Relaxed point defects in Ba2Sb2S5 (Pca21)

Each is one defect in a periodic cell, named by the atoms that it adds and removes. Nearby atoms may have rearranged, and its site needn't be the most stable one. Unless it was free, the lattice is the bulk crystal's, which may come from another functional.

One Ba vacancy (Ba15S40Sb16, charge -2), loosely relaxed in r2SCAN+rVV10:
71
Lattice="0 9.3036 0 0 0 12.2001 18.1248 0 0" pbc="T T T"
Ba 1.358 0.033 0.165
Ba 10.438 4.575 0.168
Ba 1.37 4.759 0.198
Sb 13.439 6.824 0.95
Sb 4.315 2.502 1.061
S 13.627 4.44 1.145
S 4.695 4.874 1.122
S 5.252 8.483 1.273
S 14.208 0.673 1.364
Sb 6.74 1.051 1.974
Sb 15.892 8.168 2.047
S 11.227 2.194 2.156
S 2.273 2.364 2.226
S 2.157 7.058 2.246
S 11.427 7.151 2.187
Sb 15.768 2.489 2.396
Sb 6.851 6.761 2.369
S 8.524 8.67 2.787
S 17.478 0.66 2.863
S 17.965 4.362 3.24
Sb 9.139 2.536 3.345
S 9.18 4.944 3.29
Sb 0.102 6.754 3.423
Ba 12.297 4.631 4.22
Ba 3.267 4.839 4.246
Ba 12.353 0.146 4.283
S 14.77 2.369 4.622
S 5.925 6.818 4.588
S 5.845 2.555 4.731
S 14.656 7.008 4.812
S 10.066 2.283 5.577
S 0.85 6.793 5.712
S 10.357 7.405 5.962
Ba 7.674 9.248 5.998
S 1.089 2.13 6.141
Ba 16.924 9.275 6.144
Ba 16.783 4.483 6.27
Ba 7.74 4.701 6.253
Sb 4.721 2.48 6.877
Sb 13.781 6.826 7.089
S 13.528 4.452 7.281
S 4.48 4.842 7.294
S 3.841 8.634 7.433
S 12.95 0.704 7.455
Sb 2.269 1.229 8.088
Sb 11.316 8.159 8.094
S 6.658 2.093 8.243
S 15.922 2.176 8.339
S 6.898 7.053 8.266
S 15.784 7.156 8.337
Sb 11.359 2.457 8.477
Sb 2.348 6.904 8.476
S 9.652 0.613 8.912
S 0.658 8.762 8.985
S 9.048 4.291 9.394
S 18.051 4.948 9.438
Sb 8.978 6.7 9.428
Sb 18.019 2.552 9.502
Ba 5.833 4.589 10.288
Ba 14.914 4.632 10.321
Ba 14.838 0.137 10.442
Ba 5.728 9.127 10.353
S 12.347 2.377 10.704
S 3.319 6.901 10.718
S 3.5 2.268 10.939
S 12.496 6.991 10.882
S 17.111 2.319 11.75
S 8.143 6.943 11.67
S 7.733 1.87 12.059
S 16.861 7.45 12.106
Ba 10.342 0.008 12.191

One Ba vacancy (Ba15S40Sb16, charge -1, atomic moments summing to 0.7 μB), relaxed in r2SCAN+rVV10:
71
Lattice="0 9.3036 0 0 0 12.2001 18.1248 0 0" pbc="T T T"
Ba 1.355 0.046 0.171
Ba 10.446 4.58 0.152
Ba 1.334 4.765 0.183
Sb 13.442 6.81 0.999
Sb 4.312 2.569 1.108
S 4.699 4.928 1.143
S 13.628 4.425 1.163
S 5.232 8.48 1.272
S 14.207 0.646 1.388
Sb 6.733 1.033 1.944
Sb 15.914 8.157 2.023
S 11.191 2.194 2.142
S 2.136 7.05 2.228
S 11.408 7.164 2.195
S 2.297 2.384 2.296
Sb 15.761 2.481 2.401
Sb 6.846 6.746 2.37
S 8.502 8.7 2.767
S 17.484 0.658 2.865
S 17.976 4.339 3.208
Sb 9.103 2.562 3.319
S 9.155 4.97 3.268
Sb 0.104 6.725 3.434
Ba 12.281 4.633 4.23
Ba 12.344 0.152 4.285
Ba 3.293 4.879 4.276
S 14.767 2.375 4.623
S 5.93 6.827 4.585
S 5.844 2.551 4.711
S 14.66 7.01 4.791
S 10.025 2.29 5.546
S 0.848 6.793 5.717
S 10.362 7.399 5.972
Ba 7.683 9.248 6.018
Ba 16.913 9.289 6.147
S 1.11 2.122 6.171
Ba 16.77 4.481 6.277
Ba 7.747 4.699 6.252
Sb 4.719 2.476 6.865
Sb 13.783 6.828 7.071
S 13.528 4.455 7.277
S 4.482 4.835 7.296
S 12.948 0.704 7.449
S 3.847 8.615 7.441
Sb 2.289 1.209 8.101
Sb 11.327 8.154 8.101
S 6.649 2.085 8.24
S 15.926 2.18 8.342
S 6.904 7.04 8.259
S 15.785 7.154 8.324
Sb 11.358 2.456 8.465
Sb 2.35 6.889 8.477
S 9.651 0.606 8.891
S 0.677 8.752 8.989
S 9.044 4.281 9.393
S 18.059 4.95 9.425
Sb 8.981 6.691 9.428
Sb 18.022 2.553 9.499
Ba 5.846 4.583 10.275
Ba 14.913 4.64 10.32
Ba 5.735 9.097 10.338
Ba 14.839 0.142 10.435
S 12.343 2.381 10.694
S 3.32 6.876 10.717
S 12.544 7.006 10.92
S 3.536 2.251 10.991
S 8.144 6.945 11.672
S 17.123 2.332 11.754
S 7.712 1.864 12.05
S 16.866 7.451 12.078
Ba 10.352 0.011 12.165

One Sb vacancy (Ba16S40Sb15, charge +1), loosely relaxed in r2SCAN+rVV10:
71
Lattice="0 9.3036 0 0 0 12.2001 18.1248 0 0" pbc="T T T"
Ba 1.302 4.726 0.131
Ba 10.45 4.665 0.18
S 3.876 2.397 0.937
Sb 13.392 6.876 1.044
S 4.302 4.398 1.236
S 13.62 4.501 1.225
S 14.335 0.722 1.404
S 4.977 8.708 1.4
Sb 6.466 1.408 1.894
Sb 15.924 8.139 2.024
S 11.117 2.263 2.158
S 2.235 7.063 2.202
S 11.343 7.241 2.225
Sb 15.934 2.448 2.426
Sb 6.614 6.998 2.378
S 17.68 0.6 2.799
S 8.165 8.934 2.763
Sb 9.023 2.642 3.317
S 0.32 4.131 3.289
S 9.005 5.054 3.284
Sb 0.178 6.559 3.354
Ba 12.181 4.708 4.233
Ba 12.347 0.222 4.296
Ba 3.314 4.702 4.38
Ba 3.264 9.108 4.398
S 14.921 2.351 4.628
S 5.718 6.974 4.651
S 5.491 2.274 4.834
S 14.67 7.017 4.789
S 9.946 2.361 5.549
S 1.002 6.906 5.609
S 10.351 7.44 5.97
S 1.356 1.859 6.097
Ba 7.751 9.297 6.117
Ba 16.842 9.3 6.106
Ba 16.723 4.579 6.268
Ba 7.698 4.72 6.305
Sb 4.686 2.448 7.148
Sb 13.757 6.839 7.06
S 13.534 4.461 7.245
S 4.514 4.829 7.377
S 12.933 0.733 7.461
S 3.89 8.526 7.514
Sb 11.314 8.185 8.109
Sb 2.287 1.059 8.226
S 6.727 2.112 8.321
S 15.937 2.216 8.287
S 6.899 7.057 8.297
S 15.769 7.16 8.305
Sb 11.365 2.505 8.494
Sb 2.312 6.733 8.53
S 9.661 0.646 8.923
S 0.602 8.611 8.95
Sb 18.022 2.547 9.44
S 9.048 4.343 9.429
S 18.079 4.956 9.376
Sb 8.955 6.746 9.5
Ba 14.873 4.67 10.349
Ba 14.803 0.164 10.408
Ba 5.724 9.073 10.408
Ba 5.908 4.518 10.462
S 12.343 2.421 10.72
S 3.281 6.827 10.768
S 12.522 7.065 10.958
S 3.407 2.161 11.084
S 17.218 2.289 11.704
S 8.022 6.969 11.737
S 7.549 1.961 11.991
S 16.828 7.334 12.08
Ba 10.236 0.077 12.193
Ba 1.288 9.178 12.171

One Sb vacancy (Ba16S40Sb15, charge -1), loosely relaxed in r2SCAN+rVV10:
71
Lattice="0 9.3036 0 0 0 12.2001 18.1248 0 0" pbc="T T T"
Ba 10.329 0.082 0.039
Ba 1.33 4.774 0.007
Ba 10.358 4.631 0.169
Sb 4.345 2.645 1.039
Sb 13.38 7.051 1.098
S 4.427 5.039 1.165
S 14.146 4.867 1.44
S 5.103 8.716 1.361
S 14.364 9.116 1.537
Sb 6.786 1.223 2.018
S 2.274 2.232 2.118
S 1.636 7.017 2.142
S 11.378 2.311 2.174
S 11.338 7.146 2.26
Sb 6.612 6.889 2.356
Sb 17.299 7.143 2.365
Sb 16.156 2.339 2.545
S 8.404 8.693 2.807
S 17.758 0.434 2.92
S 17.661 4.211 3.016
Sb 9.25 2.572 3.347
S 9.068 4.966 3.271
Ba 2.817 4.72 4.213
Ba 2.892 9.086 4.217
Ba 12.45 0.159 4.338
Ba 12.329 4.666 4.283
S 5.632 6.975 4.56
S 5.56 2.338 4.715
S 14.928 2.285 4.663
S 14.613 7.004 4.864
S 10.065 2.369 5.612
S 0.924 6.861 5.658
Ba 7.694 0.029 6.044
S 1.243 1.977 6.02
S 10.357 7.499 6.025
Ba 16.903 9.2 6.076
Ba 16.773 4.611 6.152
Ba 7.565 4.732 6.184
Sb 4.64 2.511 6.968
Sb 13.747 6.846 7.141
S 4.405 4.887 7.175
S 13.544 4.462 7.315
S 3.821 8.616 7.301
S 12.949 0.766 7.544
Sb 2.261 1.139 8.11
S 6.659 2.201 8.227
Sb 2.198 6.829 8.21
S 6.859 7.112 8.225
Sb 11.311 8.237 8.161
S 15.923 2.184 8.282
S 15.764 7.175 8.367
Sb 11.405 2.543 8.572
S 0.572 8.703 8.867
S 9.664 0.696 8.985
S 18.106 4.923 9.257
Sb 18.008 2.533 9.402
S 8.986 4.364 9.408
Sb 8.923 6.764 9.422
Ba 5.702 4.754 10.264
Ba 15.04 4.698 10.403
Ba 5.703 9.203 10.351
Ba 14.939 0.144 10.518
S 3.321 7.006 10.575
S 12.399 2.468 10.815
S 3.516 2.352 10.936
S 12.618 7.082 11.019
S 17.149 2.303 11.679
S 8.072 7.039 11.674
S 7.767 1.955 12.077
S 17.016 7.094 12.101
Ba 1.376 9.224 12.107

One Sb vacancy (Ba16S40Sb15, charge -3), loosely relaxed in r2SCAN+rVV10:
71
Lattice="0 9.3036 0 0 0 12.2001 18.1248 0 0" pbc="T T T"
Ba 1.29 4.707 0.03
Ba 10.598 0.033 0.111
Ba 10.777 4.766 0.2
Sb 4.336 2.558 1.031
S 13.721 0.445 1.233
S 4.497 4.948 1.157
Sb 13.87 7.258 1.314
S 14.052 4.284 1.372
S 5.098 8.577 1.364
Sb 6.762 1.097 2.007
S 2.253 2.212 2.123
S 1.765 6.905 2.101
S 11.148 2.361 2.215
Sb 15.795 2.601 2.311
S 11.612 7.061 2.298
Sb 6.707 6.817 2.421
Sb 17.428 7.143 2.494
S 17.761 0.295 2.874
S 8.456 8.67 2.858
S 17.619 4.181 2.988
Sb 9.053 2.724 3.344
S 9.085 5.13 3.375
Ba 12.422 4.615 4.192
Ba 2.781 4.68 4.214
Ba 2.796 9.036 4.178
Ba 12.334 0.185 4.26
S 14.797 2.34 4.565
S 5.671 6.941 4.601
S 5.561 2.378 4.749
S 14.628 7.055 4.809
S 9.914 2.368 5.584
S 0.881 6.846 5.61
S 1.255 1.984 5.993
Ba 16.87 9.25 5.952
Ba 7.668 0.012 6.079
Ba 16.719 4.629 6.071
S 10.309 7.494 6.12
Ba 7.604 4.749 6.276
Sb 4.641 2.521 6.991
Sb 13.748 6.893 7.095
S 4.419 4.895 7.235
S 13.535 4.515 7.284
S 3.816 8.622 7.295
S 12.905 0.795 7.452
Sb 2.247 1.152 8.105
S 15.91 2.211 8.207
Sb 2.203 6.833 8.248
Sb 11.332 8.26 8.208
S 6.645 2.179 8.275
S 6.885 7.107 8.328
S 15.771 7.224 8.303
Sb 11.362 2.576 8.485
S 0.575 8.712 8.861
S 9.675 0.707 9.013
S 18.106 4.939 9.242
Sb 17.986 2.549 9.338
S 9.015 4.353 9.472
Sb 8.972 6.753 9.509
Ba 5.753 4.702 10.322
Ba 5.703 9.17 10.418
Ba 14.893 0.183 10.493
Ba 15.045 4.748 10.472
S 3.303 6.954 10.57
S 12.424 2.525 10.672
S 3.493 2.303 10.922
S 12.856 7.026 11.18
S 17.162 2.283 11.622
S 8.192 7.003 11.768
S 7.755 1.78 12.089
S 17.009 7.111 12.153
Ba 1.281 9.203 12.176

One Sb vacancy (Ba16S40Sb15, charge -5), relaxed in r2SCAN+rVV10:
71
Lattice="0 9.3036 0 0 0 12.2001 18.1248 0 0" pbc="T T T"
Ba 10.35 9.291 0.008
Ba 10.449 4.561 0.169
Sb 4.353 2.532 0.96
Sb 13.497 6.882 1.059
S 13.611 4.488 1.203
S 4.622 4.896 1.226
S 14.252 0.817 1.38
S 5.222 8.646 1.375
Sb 6.78 1.191 2.072
S 2.321 2.172 2.128
Sb 15.944 8.295 2.087
S 2.158 7.116 2.153
S 11.422 7.188 2.234
S 11.219 2.236 2.251
Sb 15.82 2.597 2.408
Sb 6.763 6.854 2.352
S 8.435 8.722 2.921
S 17.538 0.81 2.959
S 0.016 4.364 3.344
S 9.042 4.954 3.31
Sb 9.15 2.555 3.446
Sb 0.105 6.774 3.36
Ba 3.185 4.653 4.239
Ba 12.184 4.711 4.279
Ba 3.269 9.181 4.295
Ba 12.41 0.207 4.366
S 14.863 7.586 4.352
S 14.765 2.627 4.628
S 5.74 6.862 4.554
S 5.513 2.28 4.864
S 0.995 7.004 5.585
S 10.023 2.391 5.705
S 10.364 7.411 5.915
Ba 7.691 0.003 6.233
Ba 16.837 0.056 6.158
S 1.397 1.746 6.152
Ba 7.507 4.649 6.305
Ba 16.863 4.665 6.305
Sb 13.749 6.374 6.796
Sb 4.51 2.464 7.174
S 4.369 4.882 7.225
S 4.112 8.475 7.175
S 12.934 0.646 7.547
S 12.991 4.294 7.876
Sb 11.625 7.879 7.994
S 15.635 7.048 8.13
Sb 2.305 0.471 8.191
S 15.974 2.306 8.243
S 6.643 2.224 8.313
S 6.986 7.025 8.287
Sb 11.212 2.31 8.646
S 0.294 8.562 8.829
S 9.587 0.351 9.058
S 0.128 4.948 9.159
Sb 0.043 2.544 9.317
S 8.957 4.23 9.514
Sb 9.094 6.661 9.457
Ba 15.096 4.719 10.338
Ba 5.618 4.9 10.266
Ba 5.752 9.163 10.335
Ba 15.045 0.095 10.351
S 12.281 2.234 10.843
S 3.44 7.167 10.789
S 3.498 2.419 10.884
S 12.607 7.069 10.987
S 17.218 2.379 11.609
S 8.134 6.953 11.703
S 16.913 7.214 11.871
Ba 1.476 5.015 12.038
Ba 1.322 9.213 11.952
S 7.804 1.897 12.164

One Sb vacancy (Ba16S40Sb15, charge -2, atomic moments summing to 0.6 μB), loosely relaxed in r2SCAN+rVV10:
71
Lattice="0 9.3036 0 0 0 12.2001 18.1248 0 0" pbc="T T T"
Ba 1.29 4.717 0.033
S 16.956 6.976 0.049
Ba 10.565 0.072 0.094
Ba 10.669 4.754 0.2
Sb 4.319 2.586 1.033
S 4.432 4.982 1.174
Sb 13.717 7.087 1.201
S 13.941 0.327 1.306
S 13.896 4.567 1.314
S 5.09 8.633 1.37
Sb 6.79 1.141 2.007
S 2.252 2.19 2.141
S 1.684 7.007 2.116
S 11.277 2.343 2.211
S 11.542 7.13 2.281
Sb 16.031 2.309 2.433
Sb 6.661 6.848 2.389
Sb 17.376 6.965 2.543
S 8.428 8.668 2.848
S 17.65 0.433 2.889
S 17.678 4.258 2.995
Sb 9.155 2.658 3.34
S 9.08 5.059 3.304
Ba 2.798 4.714 4.215
Ba 12.38 4.651 4.222
Ba 2.877 9.07 4.222
Ba 12.422 0.177 4.275
S 14.903 2.303 4.61
S 5.639 6.946 4.581
S 5.567 2.353 4.742
S 14.643 7.018 4.793
S 9.966 2.38 5.603
S 0.881 6.879 5.576
S 1.25 1.99 6.003
Ba 16.878 9.234 6.011
Ba 7.688 0.023 6.072
Ba 16.752 4.648 6.122
S 10.34 7.501 6.053
Ba 7.596 4.751 6.231
Sb 4.651 2.512 6.99
Sb 13.754 6.869 7.079
S 4.407 4.887 7.216
S 13.545 4.493 7.276
S 3.812 8.619 7.315
S 12.931 0.779 7.486
Sb 2.251 1.155 8.11
S 15.922 2.224 8.214
Sb 11.323 8.234 8.172
S 6.652 2.198 8.277
Sb 2.197 6.835 8.255
S 6.875 7.106 8.299
S 15.763 7.208 8.318
Sb 11.38 2.554 8.517
S 0.562 8.71 8.866
S 9.688 0.692 9.002
S 18.095 4.946 9.27
Sb 17.988 2.553 9.366
S 9.017 4.354 9.461
Sb 8.96 6.751 9.478
Ba 5.724 4.729 10.31
Ba 14.869 0.205 10.448
Ba 15.019 4.722 10.426
Ba 5.726 9.177 10.413
S 3.271 6.98 10.576
S 12.436 2.499 10.724
S 3.505 2.309 10.919
S 12.77 7.08 11.092
S 17.139 2.287 11.639
S 8.185 7.054 11.735
S 7.772 1.83 12.087
Ba 1.257 9.226 12.142

One S vacancy (Ba16S39Sb16, charge +2), relaxed in r2SCAN+rVV10:
71
Lattice="0 9.3036 0 0 0 12.2001 18.1248 0 0" pbc="T T T"
S 7.72 1.878 0.024
Ba 1.283 0.061 0.095
Ba 10.475 4.617 0.169
Ba 1.404 4.718 0.176
Sb 4.341 2.418 0.939
Sb 13.408 6.865 0.956
S 13.654 4.489 1.146
S 4.591 4.789 1.219
S 14.232 0.774 1.287
S 5.186 8.51 1.381
Sb 15.854 8.229 1.91
Sb 6.739 1.078 2.124
S 2.147 7.071 2.147
S 2.355 2.136 2.233
S 11.193 2.279 2.199
S 11.384 7.176 2.179
Sb 15.789 2.559 2.304
Sb 6.801 6.734 2.421
S 17.504 0.701 2.746
S 8.422 8.671 2.886
S 0.007 4.378 3.321
Sb 9.107 2.614 3.355
S 9.066 5.024 3.368
Sb 0.088 6.787 3.379
Ba 3.162 4.623 4.212
Ba 12.252 4.705 4.247
Ba 3.398 9.053 4.199
Ba 12.26 0.179 4.289
S 14.786 2.473 4.521
S 5.772 6.786 4.628
S 14.606 7.063 4.79
S 5.279 2.306 5.204
S 9.911 2.298 5.61
S 0.983 7.048 5.637
Ba 16.634 0.135 5.872
S 1.37 1.706 5.871
S 10.347 7.433 6.012
Ba 16.718 4.691 6.218
Ba 7.677 9.256 6.184
Ba 7.673 4.656 6.305
Sb 13.825 6.887 7.12
S 13.616 4.502 7.293
S 4.184 8.518 7.312
S 12.962 0.777 7.415
S 4.145 4.884 7.425
Sb 4.42 2.382 7.472
Sb 2.13 0.513 7.805
Sb 11.32 8.245 8.107
S 16.181 2.273 8.223
S 6.883 6.99 8.335
S 15.913 7.244 8.274
S 6.551 2.212 8.488
Sb 11.372 2.555 8.464
Sb 2.49 6.509 8.467
S 9.639 0.702 8.913
S 0.355 4.985 9.191
Sb 0.158 2.559 9.382
S 9.05 4.275 9.415
Sb 9.004 6.689 9.461
Ba 14.794 0.243 10.316
Ba 14.96 4.703 10.309
Ba 5.955 4.662 10.524
Ba 5.822 9.095 10.493
S 12.381 2.463 10.672
S 3.337 6.85 10.682
S 3.37 2.284 10.865
S 12.538 7.033 10.873
S 17.27 2.459 11.583
S 8.151 6.962 11.717
S 16.832 7.512 11.967
Ba 10.376 0.058 12.192

One S vacancy (Ba16S39Sb16, charge -2), loosely relaxed in r2SCAN+rVV10:
71
Lattice="0 9.3036 0 0 0 12.2001 18.1248 0 0" pbc="T T T"
Ba 10.362 4.492 0.113
Ba 1.421 4.677 0.11
Sb 13.359 6.804 0.944
Sb 4.314 2.352 1.002
S 13.604 4.429 1.145
S 4.522 4.733 1.217
S 14.226 0.64 1.37
S 5.153 8.552 1.472
Sb 15.831 8.073 2.031
Sb 6.744 1.159 2.196
S 2.257 2.013 2.155
S 11.259 2.162 2.18
S 2.143 7.014 2.154
S 11.348 7.143 2.181
Sb 15.795 2.419 2.385
Sb 6.699 6.794 2.463
S 17.465 0.554 2.843
S 8.371 8.61 3.014
S 18.101 4.287 3.24
S 9.109 4.883 3.273
Sb 9.174 2.487 3.351
Sb 0.105 6.679 3.365
Ba 3.231 4.327 4.218
Ba 12.284 4.617 4.207
Ba 12.348 0.103 4.309
Ba 3.322 9.063 4.293
S 5.637 1.936 4.453
S 14.81 2.35 4.62
S 5.68 6.737 4.681
S 14.638 6.983 4.835
S 10.038 2.265 5.603
S 1.023 6.86 5.605
S 1.341 2.028 5.784
S 10.288 7.425 5.977
Ba 7.497 0 6.168
Ba 7.704 4.593 6.216
Ba 16.984 9.261 6.164
Ba 16.806 4.531 6.272
Sb 13.748 6.787 7.117
S 13.572 4.399 7.282
S 12.938 0.669 7.463
Sb 4.496 3.847 7.543
S 4.042 8.965 7.484
Sb 2.644 1.747 7.863
Sb 11.238 8.17 8.099
S 6.426 2.418 8.168
S 16.047 2.164 8.267
S 6.738 6.935 8.299
S 15.794 7.12 8.303
Sb 11.389 2.469 8.468
Sb 2.464 7.163 8.532
S 9.599 0.66 8.89
S 0.636 8.71 8.967
S 9.151 4.377 9.289
S 0.074 4.895 9.347
Sb 8.878 6.752 9.406
Sb 0.018 2.456 9.496
Ba 15.027 4.628 10.339
Ba 14.857 0.131 10.395
Ba 5.842 9.29 10.388
Ba 6.069 4.491 10.563
S 12.372 2.349 10.692
S 3.391 7.086 10.779
S 3.45 2.221 10.928
S 12.496 6.995 10.866
S 17.087 2.348 11.731
S 8.106 6.959 11.702
S 7.898 2.101 11.956
S 16.776 7.334 12.084
Ba 1.263 9.216 12.125
Ba 10.266 0.053 12.166

One S vacancy (Ba16S39Sb16, charge -4), loosely relaxed in r2SCAN+rVV10:
71
Lattice="0 9.3036 0 0 0 12.2001 18.1248 0 0" pbc="T T T"
Ba 10.548 4.631 0.088
Ba 1.26 4.856 0.125
Ba 1.085 0.105 0.176
S 16.852 7.269 0.292
Sb 13.674 6.618 0.833
Sb 4.363 2.654 0.945
S 4.529 5.046 0.988
S 5.154 8.671 1.271
S 13.743 4.261 1.369
S 14.308 0.634 1.463
Sb 6.814 1.201 1.887
S 11.592 7.124 1.988
S 11.231 2.179 2.098
S 2.369 2.325 2.212
Sb 6.749 6.887 2.24
S 2.166 7.146 2.283
Sb 15.63 7.982 2.325
Sb 15.96 2.375 2.501
S 8.47 8.708 2.712
S 17.704 0.708 3.093
S 9.085 4.942 3.1
Sb 9.172 2.55 3.276
S 0.042 4.379 3.395
Sb 0.088 6.802 3.492
Ba 12.356 0.097 4.237
Ba 3.238 4.797 4.256
Ba 12.265 4.775 4.278
Ba 3.327 9.294 4.284
S 5.795 6.958 4.488
S 5.74 2.478 4.646
S 14.821 2.33 4.68
S 14.683 6.996 5.159
S 10.083 2.378 5.53
S 10.354 7.279 5.529
S 0.967 6.91 5.761
Ba 7.759 0.003 6.071
S 1.322 1.686 6.19
Ba 7.703 4.773 6.156
Ba 16.788 9.29 6.168
Ba 16.69 4.456 6.296
Sb 4.641 2.577 6.944
S 4.375 8.702 7.148
S 4.467 4.975 7.243
S 13.465 4.391 7.382
S 12.934 0.534 7.47
Sb 14.065 6.725 7.546
Sb 11.434 7.819 7.844
Sb 2.542 0.716 8.128
S 6.68 2.235 8.2
S 6.987 7.054 8.226
S 15.837 2.113 8.345
Sb 11.307 2.276 8.476
Sb 1.604 7.351 8.676
S 9.623 0.529 8.91
S 9.12 4.328 9.345
S 17.841 4.871 9.35
S 17.616 8.469 9.31
Sb 9.086 6.756 9.425
Sb 17.967 2.392 9.455
Ba 5.919 4.64 10.189
Ba 5.7 9.151 10.231
Ba 14.77 4.447 10.419
S 12.24 7.163 10.391
Ba 14.783 9.243 10.509
S 12.342 2.276 10.716
S 2.933 7.269 10.767
S 3.445 2.369 10.919
S 17.056 2.377 11.747
S 8.014 6.9 11.654
S 7.725 1.89 11.911
Ba 10.345 9.235 12.076

One S vacancy (Ba16S39Sb16, charge +1, atomic moments summing to 0.5 μB), loosely relaxed in r2SCAN+rVV10:
71
Lattice="0 9.3036 0 0 0 12.2001 18.1248 0 0" pbc="T T T"
Ba 10.355 0.052 0.006
Ba 1.293 0.072 0.083
Ba 1.406 4.733 0.136
Ba 10.456 4.615 0.167
Sb 4.349 2.457 0.954
Sb 13.422 6.858 0.959
S 13.652 4.482 1.151
S 4.59 4.834 1.178
S 14.231 0.762 1.316
S 5.165 8.553 1.368
Sb 15.87 8.219 1.929
Sb 6.75 1.105 2.089
S 2.351 2.159 2.232
S 11.197 2.28 2.196
S 2.156 7.081 2.153
S 11.399 7.176 2.185
Sb 15.795 2.548 2.33
Sb 6.766 6.784 2.405
S 17.515 0.689 2.769
S 8.431 8.679 2.864
S 0.027 4.342 3.312
Sb 9.113 2.614 3.363
S 9.058 5.02 3.352
Sb 0.084 6.748 3.351
Ba 3.217 4.642 4.21
Ba 12.305 0.19 4.288
Ba 12.253 4.713 4.253
Ba 3.32 9.107 4.27
S 14.799 2.454 4.552
S 5.749 6.841 4.621
S 14.648 7.052 4.783
S 5.397 2.299 5.064
S 9.964 2.327 5.607
S 0.958 7.011 5.599
Ba 16.692 0.109 5.927
S 10.377 7.454 5.991
S 1.33 1.677 6.115
Ba 16.737 4.653 6.235
Ba 7.707 9.283 6.155
Ba 7.623 4.644 6.301
Sb 13.844 6.901 7.107
S 13.606 4.524 7.289
S 12.968 0.774 7.431
Sb 4.445 2.348 7.354
S 4.293 4.898 7.395
S 4.096 8.517 7.369
Sb 2.007 0.415 8.088
Sb 11.338 8.229 8.105
S 16.056 2.262 8.244
S 6.913 7.028 8.306
S 15.918 7.238 8.287
S 6.604 2.193 8.396
Sb 2.539 6.518 8.359
Sb 11.377 2.541 8.476
S 9.67 0.681 8.92
S 0.273 4.911 9.207
Sb 0.041 2.51 9.398
S 9.057 4.297 9.41
Sb 9.009 6.706 9.46
Ba 14.776 0.231 10.348
Ba 14.978 4.707 10.312
Ba 5.923 4.644 10.427
Ba 5.793 9.129 10.434
S 3.316 6.872 10.623
S 12.377 2.462 10.69
S 3.404 2.288 10.884
S 12.527 7.031 10.885
S 17.202 2.447 11.635
S 8.134 6.974 11.708
S 16.84 7.509 11.977
S 7.728 1.888 12.175

One S vacancy (Ba16S39Sb16, charge -1, atomic moments summing to 0.5 μB), loosely relaxed in r2SCAN+rVV10:
71
Lattice="0 9.3036 0 0 0 12.2001 18.1248 0 0" pbc="T T T"
Ba 1.38 4.713 0.112
Ba 10.425 4.544 0.157
Sb 4.321 2.405 1.008
Sb 13.387 6.82 0.96
S 13.629 4.442 1.147
S 4.531 4.787 1.189
S 14.232 0.669 1.364
S 5.155 8.569 1.447
Sb 15.849 8.117 2.025
Sb 6.762 1.163 2.129
S 2.255 2.082 2.146
S 11.247 2.173 2.179
S 2.159 7.06 2.161
S 11.371 7.146 2.196
Sb 15.794 2.442 2.387
Sb 6.7 6.8 2.465
S 17.489 0.589 2.827
S 8.39 8.633 2.954
S 18.1 4.332 3.243
S 9.116 4.912 3.279
Sb 9.165 2.511 3.357
Sb 0.111 6.726 3.365
Ba 3.172 4.48 4.146
Ba 12.304 4.622 4.213
Ba 12.347 0.113 4.32
Ba 3.336 9.157 4.3
S 14.817 2.359 4.62
S 5.593 2.174 4.654
S 5.687 6.773 4.693
S 14.66 6.999 4.834
S 10.04 2.263 5.6
S 1.038 6.906 5.601
S 1.359 2.026 5.857
S 10.267 7.412 5.984
Ba 16.968 9.294 6.15
Ba 7.815 4.651 6.235
Ba 7.529 9.301 6.156
Ba 16.784 4.553 6.267
Sb 13.745 6.805 7.106
Sb 4.666 3.363 7.192
S 13.556 4.42 7.273
S 12.908 0.661 7.49
S 4.043 8.838 7.466
Sb 2.61 1.541 7.932
Sb 11.236 8.139 8.11
S 6.57 2.286 8.237
S 16 2.185 8.262
S 6.735 6.898 8.302
S 15.788 7.139 8.298
Sb 11.364 2.457 8.493
Sb 2.438 7.058 8.499
S 9.6 0.632 8.914
S 0.671 8.693 8.928
S 0.051 4.924 9.341
S 9.109 4.341 9.387
Sb 18.099 2.495 9.461
Sb 8.867 6.724 9.451
Ba 14.991 4.637 10.319
Ba 14.845 0.146 10.391
Ba 5.782 9.19 10.404
Ba 5.958 4.51 10.486
S 12.356 2.351 10.712
S 3.381 6.961 10.744
S 3.467 2.246 10.92
S 12.489 6.999 10.888
S 17.115 2.342 11.705
S 8.054 6.944 11.723
S 7.769 1.965 12.045
S 16.802 7.377 12.081
Ba 1.275 9.244 12.122
Ba 10.285 0.018 12.197
